Relaxed structures from a DFT study of Ta(NtBu)(NEt2)3 adsorbed on hydroxylated monoclinic ZrO2(-111), with 4.5 bridging OH per nm²

They can include metastable forms and reference structures, such as a clean host or a free molecule. Learned potentials proposed many of the starting structures, and made any amorphous part.

A slab (H16O104Zr48), relaxed in r2SCAN+rVV10 with the first 60 atoms held:
168
Lattice="14.6517 0 0 -6.0015 12.1076 0 0 0 27" pbc="T T F"
H 1.131 1.659 5
H 8.457 1.659 5
H -1.87 7.713 5
H 5.456 7.713 5
H 4.787 4.628 5.131
H 12.113 4.628 5.131
H 1.786 10.682 5.131
H 9.112 10.682 5.131
O 1.123 2.537 5.399
O 8.449 2.537 5.399
O -1.877 8.591 5.399
O 5.449 8.591 5.399
O -1.787 4.908 5.664
O 5.539 4.908 5.664
O -4.788 10.962 5.664
O 2.538 10.962 5.664
O 6.414 1.026 6.315
O 13.74 1.026 6.315
O 3.413 7.08 6.315
O 10.739 7.08 6.315
O 4.381 2.537 6.561
O 11.707 2.537 6.561
Zr -0.782 3.188 6.647
Zr 6.544 3.188 6.647
O 0.921 4.54 6.63
O 8.247 4.54 6.63
O 1.38 8.591 6.561
O 8.706 8.591 6.561
Zr -3.783 9.241 6.647
Zr 3.543 9.241 6.647
O -2.079 10.593 6.63
O 5.247 10.593 6.63
Zr 4.558 0.379 7.045
Zr 11.884 0.379 7.045
Zr 1.557 6.433 7.045
Zr 8.883 6.433 7.045
Zr 2.424 2.998 7.1
Zr 9.75 2.998 7.1
Zr -0.577 9.052 7.1
Zr 6.749 9.052 7.1
O 2.529 0.853 7.176
O 9.855 0.853 7.176
O -0.472 6.906 7.176
O 6.854 6.906 7.176
Zr 0.635 0.092 7.404
Zr 7.96 0.092 7.404
Zr -2.366 6.146 7.404
Zr 4.96 6.146 7.404
O 3.163 4.921 7.742
O 10.489 4.921 7.742
O 0.162 10.975 7.742
O 7.488 10.975 7.742
O 0.56 2.258 8.026
O 7.886 2.258 8.026
O -2.441 8.312 8.026
O 4.885 8.312 8.026
O -1.381 4.368 8.24
O 5.945 4.368 8.24
O -4.381 10.422 8.24
O 2.944 10.422 8.24
O 4.802 0.681 8.987
O 12.128 0.681 8.987
O 1.801 6.735 8.987
O 9.127 6.735 8.987
O 2.866 2.841 9.318
O 10.191 2.841 9.318
O -0.135 8.895 9.318
O 7.191 8.895 9.318
O 0.368 0.15 9.546
O 7.693 0.15 9.546
O -2.633 6.204 9.546
O 4.693 6.204 9.546
Zr 2.825 4.993 9.843
Zr 10.15 4.993 9.843
Zr -0.176 11.047 9.843
Zr 7.149 11.047 9.843
O 0.897 4.306 10.006
O 8.223 4.306 10.006
O -2.104 10.36 10.006
O 5.222 10.36 10.006
Zr 0.939 2.162 10.17
Zr 8.265 2.163 10.17
Zr -2.062 8.216 10.171
Zr 5.264 8.216 10.17
Zr -1.091 4.764 10.262
Zr 6.235 4.764 10.262
Zr -4.092 10.818 10.262
Zr 3.234 10.818 10.261
O -1.048 2.617 10.423
O 6.277 2.617 10.423
O -4.049 8.671 10.423
O 3.277 8.671 10.423
Zr 4.348 1.931 10.584
Zr 11.674 1.931 10.584
Zr 1.347 7.985 10.584
Zr 8.673 7.985 10.584
O 2.482 0.72 10.883
O 9.808 0.72 10.883
O -0.519 6.774 10.883
O 6.807 6.774 10.883
O 4.308 4.083 11.11
O 11.634 4.083 11.11
O 1.308 10.137 11.11
O 8.633 10.137 11.11
O 5.37 0.188 11.44
O 12.696 0.188 11.44
O 2.369 6.242 11.44
O 9.695 6.242 11.44
O 1.244 2.566 12.196
O 8.57 2.566 12.196
O -1.756 8.619 12.196
O 5.569 8.619 12.196
O -0.711 4.662 12.395
O 6.615 4.662 12.395
O -3.712 10.716 12.395
O 3.614 10.716 12.395
O 4.009 2.003 12.689
O 11.335 2.003 12.689
O 1.009 8.057 12.689
O 8.335 8.057 12.689
Zr 2.22 0.765 13.023
Zr 9.546 0.765 13.023
Zr -0.78 6.819 13.023
Zr 6.545 6.819 13.023
O 0.323 0.019 13.243
O 7.649 0.019 13.244
O -2.678 6.073 13.244
O 4.648 6.073 13.243
Zr 4.754 3.927 13.325
Zr 12.08 3.927 13.325
Zr 1.753 9.98 13.325
Zr 9.079 9.98 13.325
Zr 5.621 0.488 13.377
Zr 12.947 0.489 13.377
Zr 2.621 6.542 13.377
Zr 9.946 6.542 13.377
O -1.071 2.388 13.796
O 6.255 2.388 13.796
Zr 0.629 3.74 13.787
Zr 7.955 3.74 13.787
O -4.072 8.441 13.796
O 3.254 8.441 13.796
Zr -2.372 9.793 13.787
Zr 4.954 9.794 13.787
O 2.798 4.39 13.871
O 10.124 4.39 13.871
O -0.203 10.444 13.871
O 7.123 10.444 13.871
O 0.762 5.896 14.114
O 8.088 5.896 14.115
O -2.239 11.949 14.115
O 5.087 11.949 14.114
O 1.635 2.011 14.763
O 8.961 2.011 14.763
O -1.366 8.065 14.763
O 5.96 8.065 14.763
O -1.276 4.393 15.027
O 6.049 4.393 15.027
O -4.277 10.447 15.027
O 3.049 10.447 15.027
H 2.389 2.29 15.293
H 9.714 2.29 15.294
H -0.612 8.344 15.293
H 6.714 8.345 15.293
H -1.287 5.27 15.428
H 6.039 5.269 15.428
H -4.288 11.323 15.428
H 3.038 11.324 15.427

A slab (C16H55N4O104TaZr48), relaxed in r2SCAN+rVV10 with the first 60 atoms held:
228
Lattice="14.6517 0 0 -6.0015 12.1076 0 0 0 34" pbc="T T F"
H 1.131 1.659 5
H 8.457 1.659 5
H -1.87 7.713 5
H 5.456 7.713 5
H 4.787 4.628 5.131
H 12.113 4.628 5.131
H 1.786 10.682 5.131
H 9.112 10.682 5.131
O 1.123 2.537 5.399
O 8.449 2.537 5.399
O -1.877 8.591 5.399
O 5.449 8.591 5.399
O -1.787 4.908 5.664
O 5.539 4.908 5.664
O -4.788 10.962 5.664
O 2.538 10.962 5.664
O 6.414 1.026 6.315
O 13.74 1.026 6.315
O 3.413 7.08 6.315
O 10.739 7.08 6.315
O 4.381 2.537 6.561
O 11.707 2.537 6.561
Zr -0.782 3.188 6.647
Zr 6.544 3.188 6.647
O 0.921 4.54 6.63
O 8.247 4.54 6.63
O 1.38 8.591 6.561
O 8.706 8.591 6.561
Zr -3.783 9.241 6.647
Zr 3.543 9.241 6.647
O -2.079 10.593 6.63
O 5.247 10.593 6.63
Zr 4.558 0.379 7.045
Zr 11.884 0.379 7.045
Zr 1.557 6.433 7.045
Zr 8.883 6.433 7.045
Zr 2.424 2.998 7.1
Zr 9.75 2.998 7.1
Zr -0.577 9.052 7.1
Zr 6.749 9.052 7.1
O 2.529 0.853 7.176
O 9.855 0.853 7.176
O -0.472 6.906 7.176
O 6.854 6.906 7.176
Zr 0.635 0.092 7.404
Zr 7.96 0.092 7.404
Zr -2.366 6.146 7.404
Zr 4.96 6.146 7.404
O 3.163 4.921 7.742
O 10.489 4.921 7.742
O 0.162 10.975 7.742
O 7.488 10.975 7.742
O 0.56 2.258 8.026
O 7.886 2.258 8.026
O -2.441 8.312 8.026
O 4.885 8.312 8.026
O -1.381 4.368 8.24
O 5.945 4.368 8.24
O -4.381 10.422 8.24
O 2.944 10.422 8.24
O 4.808 0.684 8.985
O 12.128 0.68 8.986
O 1.81 6.748 8.98
O 9.123 6.735 8.987
O 2.862 2.838 9.31
O 10.192 2.84 9.315
O -0.137 8.9 9.316
O 7.189 8.89 9.321
O 0.368 0.15 9.547
O 7.696 0.152 9.543
O -2.631 6.205 9.543
O 4.695 6.207 9.547
Zr 2.82 4.996 9.839
Zr 10.152 4.995 9.839
Zr 7.15 11.043 9.845
Zr -0.176 11.051 9.846
O 0.894 4.305 9.986
O 8.224 4.308 10.005
O -2.105 10.366 10.004
O 5.222 10.356 10.008
Zr 0.94 2.164 10.166
Zr 8.264 2.162 10.161
Zr -2.066 8.221 10.168
Zr 5.27 8.209 10.188
Zr -1.088 4.768 10.259
Zr 6.237 4.774 10.265
Zr -4.094 10.817 10.264
Zr 3.239 10.818 10.261
O -1.045 2.618 10.427
O 6.283 2.616 10.431
O -4.05 8.674 10.427
O 3.284 8.667 10.447
Zr 4.35 1.931 10.575
Zr 11.677 1.932 10.58
Zr 1.344 7.99 10.576
Zr 8.665 7.981 10.596
O 2.485 0.724 10.883
O 9.808 0.72 10.883
O -0.522 6.782 10.879
O 6.811 6.771 10.905
O 4.303 4.074 11.085
O 11.639 4.084 11.107
O 1.313 10.145 11.105
O 8.632 10.135 11.113
O 5.373 0.193 11.446
O 12.695 0.189 11.435
O 2.311 6.231 11.426
O 9.723 6.249 11.43
O 1.262 2.581 12.19
O 8.585 2.575 12.19
O -1.743 8.634 12.191
O 5.616 8.649 12.209
O 6.612 4.637 12.394
O -0.696 4.669 12.389
O -3.713 10.723 12.396
O 3.623 10.722 12.405
O 4.028 2.014 12.687
O 11.342 2.002 12.686
O 1.017 8.073 12.687
O 8.345 8.05 12.697
Zr 2.22 0.773 13.02
Zr 9.562 0.761 13.024
O 4.607 6.094 13.03
Zr -0.768 6.83 13.018
Zr 6.541 6.784 13.082
O 0.329 0.024 13.24
O 7.653 0.041 13.232
O -2.653 6.078 13.249
Zr 4.732 3.949 13.292
Zr 12.098 3.925 13.319
Zr 1.756 9.997 13.325
Zr 9.075 9.976 13.332
Zr 5.627 0.511 13.386
Zr 12.953 0.492 13.371
Zr 2.625 6.567 13.353
Zr 9.977 6.554 13.362
O -1.061 2.394 13.79
Zr 7.978 3.736 13.753
Zr 0.636 3.751 13.783
O -4.052 8.456 13.793
O 3.255 8.461 13.808
Zr -2.368 9.806 13.778
Zr 4.984 9.793 13.774
O 7.123 10.459 13.842
O 6.25 2.409 13.887
O 2.811 4.418 13.885
O 10.165 4.377 13.88
O -0.196 10.465 13.882
O 8.15 5.857 14.037
O 0.766 5.908 14.113
O -2.236 11.964 14.113
O 5.094 11.955 14.123
O 5.97 8.05 14.736
O 1.625 2.021 14.751
O 8.978 2.017 14.766
O -1.352 8.082 14.765
O 5.975 4.706 14.89
O -1.258 4.393 15.034
O -4.275 10.462 15.034
O 3.003 10.472 15.044
H 9.755 2.331 15.243
H 2.377 2.286 15.292
H -0.582 8.387 15.257
H -1.267 5.279 15.415
H -4.291 11.35 15.41
H 2.975 11.356 15.431
H 5.72 7.602 15.556
H 4.316 2.539 15.848
H 5.853 4.411 15.815
H 4.022 6.008 15.929
H 8.204 7.765 15.953
H 9.051 5.146 16.129
H 3.485 7.668 16.204
H 6.72 1.938 16.294
H 9.872 7.269 16.325
H 1.615 6.149 16.604
C 3.698 6.713 16.705
C 8.983 7.771 16.719
H 4.465 9.58 16.751
H 3.733 1.21 16.863
C 4.038 2.26 16.87
H 9.278 8.804 16.909
H 8.313 3.854 17.079
H 3.195 2.878 17.189
C 8.849 4.805 17.151
H 6.177 9.294 17.154
H 6.153 0.581 17.286
C 6.421 1.642 17.301
H 10.771 3.844 17.343
C 2.418 6.189 17.346
N 4.82 6.894 17.634
C 5.17 9.398 17.567
H 2.572 5.18 17.733
C 5.24 2.487 17.793
N 5.6 3.884 17.77
N 7.955 5.748 17.817
C 10.174 4.589 17.873
H 10.769 5.504 17.913
H 7.279 1.766 17.967
C 8.493 7.099 17.993
H 2.087 6.826 18.169
H 5.151 10.284 18.206
Ta 6.083 5.507 18.376
H 7.704 7.72 18.444
C 4.772 8.165 18.372
H 9.306 7.083 18.733
H 3.763 8.314 18.783
H 10.012 4.241 18.896
C 4.873 2.063 19.22
H 5.431 8.08 19.246
H 4.64 0.996 19.259
H 4.004 2.619 19.577
H 3.584 4.847 19.703
H 5.711 2.264 19.891
N 6.149 5.555 20.384
H 3.541 6.476 20.386
H 8.132 3.636 20.547
H 8.158 6.13 20.486
C 3.688 5.422 20.627
C 7.425 5.6 21.099
H 2.889 5.106 21.3
C 5.045 5.189 21.264
C 7.984 4.226 21.455
H 5.12 4.137 21.574
H 8.946 4.321 21.965
H 7.294 6.193 22.016
H 7.312 3.673 22.113
H 5.119 5.788 22.184

A slab (C16H55N4O104TaZr48), relaxed in r2SCAN+rVV10 with the first 60 atoms held:
228
Lattice="14.6517 0 0 -6.0015 12.1076 0 0 0 34" pbc="T T F"
H 1.131 1.659 5
H 8.457 1.659 5
H -1.87 7.713 5
H 5.456 7.713 5
H 4.787 4.628 5.131
H 12.113 4.628 5.131
H 1.786 10.682 5.131
H 9.112 10.682 5.131
O 1.123 2.537 5.399
O 8.449 2.537 5.399
O -1.877 8.591 5.399
O 5.449 8.591 5.399
O -1.787 4.908 5.664
O 5.539 4.908 5.664
O -4.788 10.962 5.664
O 2.538 10.962 5.664
O 6.414 1.026 6.315
O 13.74 1.026 6.315
O 3.413 7.08 6.315
O 10.739 7.08 6.315
O 4.381 2.537 6.561
O 11.707 2.537 6.561
Zr -0.782 3.188 6.647
Zr 6.544 3.188 6.647
O 0.921 4.54 6.63
O 8.247 4.54 6.63
O 1.38 8.591 6.561
O 8.706 8.591 6.561
Zr -3.783 9.241 6.647
Zr 3.543 9.241 6.647
O -2.079 10.593 6.63
O 5.247 10.593 6.63
Zr 4.558 0.379 7.045
Zr 11.884 0.379 7.045
Zr 1.557 6.433 7.045
Zr 8.883 6.433 7.045
Zr 2.424 2.998 7.1
Zr 9.75 2.998 7.1
Zr -0.577 9.052 7.1
Zr 6.749 9.052 7.1
O 2.529 0.853 7.176
O 9.855 0.853 7.176
O -0.472 6.906 7.176
O 6.854 6.906 7.176
Zr 0.635 0.092 7.404
Zr 7.96 0.092 7.404
Zr -2.366 6.146 7.404
Zr 4.96 6.146 7.404
O 3.163 4.921 7.742
O 10.489 4.921 7.742
O 0.162 10.975 7.742
O 7.488 10.975 7.742
O 0.56 2.258 8.026
O 7.886 2.258 8.026
O -2.441 8.312 8.026
O 4.885 8.312 8.026
O -1.381 4.368 8.24
O 5.945 4.368 8.24
O -4.381 10.422 8.24
O 2.944 10.422 8.24
O 4.802 0.683 8.985
O 12.127 0.68 8.987
O 1.802 6.735 8.986
O 9.129 6.737 8.988
O 2.864 2.841 9.317
O 10.192 2.841 9.318
O -0.135 8.895 9.316
O 7.192 8.895 9.318
O 0.367 0.149 9.546
O 7.693 0.151 9.545
O -2.633 6.204 9.547
O 4.696 6.205 9.545
Zr 2.825 4.995 9.843
Zr 10.149 4.995 9.845
Zr -0.176 11.048 9.843
Zr 7.15 11.046 9.844
O 0.897 4.308 10.007
O 8.223 4.308 10.005
O -2.104 10.36 10.005
O 5.222 10.36 10.006
Zr 0.938 2.161 10.168
Zr 8.264 2.163 10.168
Zr -2.059 8.217 10.168
Zr 5.266 8.217 10.17
Zr -1.09 4.765 10.261
Zr 6.236 4.767 10.262
Zr -4.091 10.818 10.262
Zr 3.233 10.818 10.263
O -1.05 2.615 10.421
O 6.278 2.62 10.423
O -4.045 8.67 10.429
O 3.279 8.671 10.423
Zr 4.348 1.934 10.581
Zr 11.672 1.928 10.584
Zr 1.349 7.987 10.584
Zr 8.676 7.985 10.587
O 2.482 0.717 10.881
O 9.805 0.719 10.883
O -0.519 6.777 10.881
O 6.81 6.777 10.885
O 4.311 4.086 11.109
O 11.631 4.08 11.112
O 1.307 10.136 11.107
O 8.635 10.136 11.11
O 5.369 0.195 11.432
O 12.691 0.184 11.443
O 2.382 6.247 11.438
O 9.699 6.244 11.445
O 1.251 2.566 12.19
O 8.568 2.566 12.192
O -1.742 8.627 12.197
O 5.577 8.624 12.196
O -0.724 4.66 12.384
O 6.619 4.668 12.396
O -3.706 10.712 12.401
O 3.605 10.717 12.398
O 4.008 2.005 12.685
O 11.33 2.001 12.69
O 1.015 8.055 12.686
O 8.341 8.059 12.694
Zr 2.222 0.762 13.022
Zr 9.539 0.766 13.024
Zr -0.777 6.816 13.023
Zr 6.55 6.822 13.026
O 0.32 0.023 13.23
O 7.643 0.018 13.248
O 4.655 6.079 13.248
Zr 4.76 3.928 13.324
Zr 12.082 3.923 13.313
O -2.679 6.064 13.261
Zr 1.741 9.979 13.333
Zr 9.077 9.985 13.33
Zr 5.615 0.493 13.37
Zr 12.943 0.488 13.38
Zr 2.628 6.549 13.376
Zr 9.949 6.543 13.387
O -1.072 2.388 13.779
O 6.253 2.393 13.794
Zr 0.638 3.738 13.778
Zr 7.958 3.739 13.786
O -4.073 8.446 13.827
O 3.262 8.448 13.791
Zr -2.355 9.797 13.779
Zr 4.947 9.793 13.783
O -0.223 10.452 13.816
O 2.813 4.39 13.874
O 10.121 4.385 13.866
O 7.125 10.446 13.881
O 0.769 5.871 14.063
O 8.091 5.9 14.125
O 5.081 11.947 14.117
O -2.241 11.959 14.124
O -1.333 8.071 14.737
O 1.635 2.006 14.761
O 8.939 2.008 14.754
O 5.962 8.069 14.769
O -1.228 4.383 15.013
O 6.05 4.395 15.034
O 3.035 10.45 15.037
O -4.31 10.472 15.034
H 2.387 2.29 15.292
H 9.687 2.269 15.303
H 6.726 8.369 15.273
H 6.038 5.277 15.425
H 3.018 11.334 15.421
H -4.332 11.354 15.424
H -1.165 5.231 15.47
H -1.713 7.626 15.506
H 1.006 7.536 15.9
H 11.562 2.851 16.038
H 1.743 4.863 16.179
H 11.223 5.45 16.185
H 10.722 7.146 16.171
H -0.75 2.019 16.309
H 2.613 6.909 16.353
H 10.977 1.28 16.657
C 1.749 7.489 16.697
C 10.937 6.285 16.831
H -3.241 9.191 16.785
C 11.265 2.299 16.935
H 8.873 5.646 16.869
H 2.113 8.498 16.897
H 13.326 0.492 17.02
H 0.867 3.622 17.079
H -1.499 9.15 17.146
C 13.616 1.526 17.239
C 1.448 4.541 17.189
H 10.41 2.805 17.39
H 3.317 3.493 17.49
C 9.663 5.907 17.579
C -2.5 9.12 17.585
N -2.574 6.596 17.689
N 0.569 5.534 17.788
H -0.169 1.502 17.904
C 12.454 2.279 17.901
C 2.711 4.252 17.991
C 1.145 6.871 17.953
H 3.337 5.14 18.099
N 12.849 3.627 18.193
H 9.854 5.046 18.224
H 9.292 6.725 18.199
H -2.623 10.009 18.209
H 0.343 7.542 18.297
C -2.693 7.862 18.423
Ta -1.269 5.287 18.524
H 1.897 6.872 18.756
H -3.661 7.911 18.939
H 11.735 0.539 18.988
H 2.459 3.887 18.989
C 12.045 1.566 19.195
H -1.947 7.864 19.229
H 11.213 2.091 19.67
H 12.884 1.542 19.892
H -0.199 7.29 20.427
N -1.263 5.479 20.508
H 1.47 5.51 20.848
H 10.665 5.387 20.895
H 12.462 3.69 21.035
C -0.426 6.492 21.144
C -2.028 4.68 21.462
C 0.892 5.933 21.672
C 11.278 5.315 21.797
H -0.984 6.978 21.956
H 11.404 6.323 22.198
H 1.484 6.716 22.15
H -1.446 4.54 22.382
H 0.722 5.143 22.404
H 10.737 4.722 22.537

A slab (C16H55N4O104TaZr48), relaxed in r2SCAN+rVV10 with the first 60 atoms held:
228
Lattice="14.6517 0 0 -6.0015 12.1076 0 0 0 34" pbc="T T F"
H 1.131 1.659 5
H 8.457 1.659 5
H -1.87 7.713 5
H 5.456 7.713 5
H 4.787 4.628 5.131
H 12.113 4.628 5.131
H 1.786 10.682 5.131
H 9.112 10.682 5.131
O 1.123 2.537 5.399
O 8.449 2.537 5.399
O -1.877 8.591 5.399
O 5.449 8.591 5.399
O -1.787 4.908 5.664
O 5.539 4.908 5.664
O -4.788 10.962 5.664
O 2.538 10.962 5.664
O 6.414 1.026 6.315
O 13.74 1.026 6.315
O 3.413 7.08 6.315
O 10.739 7.08 6.315
O 4.381 2.537 6.561
O 11.707 2.537 6.561
Zr -0.782 3.188 6.647
Zr 6.544 3.188 6.647
O 0.921 4.54 6.63
O 8.247 4.54 6.63
O 1.38 8.591 6.561
O 8.706 8.591 6.561
Zr -3.783 9.241 6.647
Zr 3.543 9.241 6.647
O -2.079 10.593 6.63
O 5.247 10.593 6.63
Zr 4.558 0.379 7.045
Zr 11.884 0.379 7.045
Zr 1.557 6.433 7.045
Zr 8.883 6.433 7.045
Zr 2.424 2.998 7.1
Zr 9.75 2.998 7.1
Zr -0.577 9.052 7.1
Zr 6.749 9.052 7.1
O 2.529 0.853 7.176
O 9.855 0.853 7.176
O -0.472 6.906 7.176
O 6.854 6.906 7.176
Zr 0.635 0.092 7.404
Zr 7.96 0.092 7.404
Zr -2.366 6.146 7.404
Zr 4.96 6.146 7.404
O 3.163 4.921 7.742
O 10.489 4.921 7.742
O 0.162 10.975 7.742
O 7.488 10.975 7.742
O 0.56 2.258 8.026
O 7.886 2.258 8.026
O -2.441 8.312 8.026
O 4.885 8.312 8.026
O -1.381 4.368 8.24
O 5.945 4.368 8.24
O -4.381 10.422 8.24
O 2.944 10.422 8.24
O 4.805 0.684 8.985
O 12.127 0.68 8.988
O 1.799 6.732 8.985
O 9.128 6.734 8.988
O 2.864 2.845 9.32
O 10.192 2.839 9.317
O -0.136 8.893 9.315
O 7.192 8.894 9.319
O 0.368 0.152 9.549
O 7.695 0.151 9.545
O -2.634 6.2 9.549
O 4.695 6.204 9.543
Zr 2.825 4.995 9.842
Zr 10.151 4.993 9.847
Zr -0.177 11.046 9.842
Zr 7.151 11.051 9.848
O 0.897 4.305 10.025
O 8.224 4.307 10.004
O -2.105 10.363 9.996
O 5.224 10.361 10.008
Zr 0.94 2.169 10.192
Zr 8.266 2.161 10.166
Zr -2.064 8.215 10.162
Zr 5.267 8.216 10.166
Zr -1.093 4.753 10.272
Zr 6.238 4.765 10.257
Zr -4.091 10.822 10.256
Zr 3.235 10.817 10.258
O -1.05 2.612 10.428
O 6.279 2.617 10.422
O -4.049 8.672 10.418
O 3.277 8.674 10.414
Zr 4.349 1.932 10.579
Zr 11.673 1.923 10.586
Zr 1.352 7.989 10.579
Zr 8.677 7.98 10.585
O 2.482 0.728 10.875
O 9.81 0.717 10.883
O -0.516 6.763 10.876
O 6.808 6.772 10.881
O 4.313 4.085 11.107
O 11.63 4.075 11.112
O 1.307 10.139 11.105
O 8.637 10.133 11.107
O 5.368 0.186 11.438
O 12.698 0.189 11.448
O 9.697 6.241 11.449
O 2.39 6.258 11.427
O 1.232 2.561 12.233
O 8.569 2.56 12.188
O -1.751 8.626 12.178
O 5.561 8.609 12.192
O -0.73 4.641 12.427
O 6.614 4.662 12.389
O -3.708 10.726 12.386
O 3.605 10.711 12.392
O 4.011 2.002 12.683
O 11.343 1.995 12.698
O 1.01 8.062 12.679
O 8.33 8.055 12.691
Zr 2.216 0.77 13.014
Zr 9.537 0.761 13.017
Zr -0.788 6.814 12.995
Zr 6.545 6.817 13.021
O 0.315 0.014 13.22
O 7.645 0.018 13.246
Zr 4.759 3.924 13.311
Zr 12.079 3.911 13.325
O -2.679 6.07 13.251
O 4.651 6.071 13.258
Zr 1.75 9.977 13.323
Zr 9.074 9.981 13.306
Zr 5.616 0.489 13.375
Zr 12.948 0.495 13.396
Zr 2.62 6.539 13.368
Zr 9.948 6.542 13.393
O 6.252 2.387 13.793
Zr 7.956 3.741 13.778
O 2.791 4.387 13.828
O 3.251 8.439 13.8
O -4.064 8.454 13.76
Zr -2.373 9.8 13.767
Zr 4.95 9.787 13.776
O 7.114 10.43 13.842
O -1.079 2.405 13.86
Zr 0.649 3.749 13.883
O 10.112 4.373 13.852
O -0.206 10.443 13.869
O 0.748 5.891 14.047
O 8.086 5.896 14.117
O 5.076 11.939 14.107
O -2.241 11.951 14.117
O -1.35 8.069 14.742
O 1.626 1.947 14.769
O 8.95 2.014 14.756
O 5.964 8.067 14.766
O 6.062 4.393 15.021
O -4.284 10.441 15.025
O 3.04 10.445 15.033
O -1.367 4.444 15.111
H 9.734 2.328 15.22
H -0.583 8.374 15.24
H 6.735 8.368 15.258
H 2.349 2.168 15.365
H 6.059 5.276 15.406
H -1.487 5.365 15.389
H -4.283 11.326 15.407
H 3.028 11.328 15.421
H 14.217 0.619 15.61
H -3.184 6.902 15.69
H 11.494 1.769 15.852
H 3.516 3.519 15.904
H 6.607 11.999 16.017
H 10.461 5.516 16.222
H 2.517 5.876 16.176
H 0.856 6.444 16.268
C 13.605 0.147 16.388
C 10.827 6.512 16.486
H 9.973 7.187 16.604
H 11.138 3.278 16.693
H 8.091 11.315 16.657
C 11.511 2.26 16.843
N 1.086 4.456 16.803
C 1.595 5.835 16.786
C 3.461 3.56 16.992
N 12.88 2.362 17.318
H 3.976 4.476 17.283
H -1.832 8.201 17.331
H 9.545 1.547 17.399
H 1.624 2.52 17.371
H 4.021 2.723 17.413
C 2.019 3.538 17.489
C 13.528 1.086 17.582
Ta -0.835 4.116 17.601
N -1.906 5.544 17.651
C 10.568 1.504 17.776
C -3.014 6.451 17.792
H 10.842 0.451 17.863
H -0.097 1.279 17.906
H 2.278 7.47 18
C 1.888 6.46 18.145
C -2.498 7.857 18.123
H -3.327 8.564 18.209
H 13.045 0.567 18.424
H 2.035 3.736 18.57
H 10.352 4.952 18.684
H 2.627 5.898 18.718
H 0.975 6.527 18.74
H 10.589 1.948 18.775
C 10.717 5.955 18.916
H 9.858 6.62 19.033
H -1.945 7.851 19.065
H 0.495 2.148 19.43
N -0.379 4.045 19.55
H 11.256 5.912 19.863
H -1.004 5.97 19.963
C 0.11 2.827 20.192
H 12.813 1.921 20.402
C -0.726 5.082 20.526
H 0.975 3.054 20.829
C -0.952 2.1 21.012
H 1.32 5.651 20.98
H -1.617 4.783 21.098
H 14.082 1.14 21.365
C 0.389 5.435 21.506
H -1.253 2.679 21.886
H 0.104 6.323 22.073
H 0.582 4.639 22.227
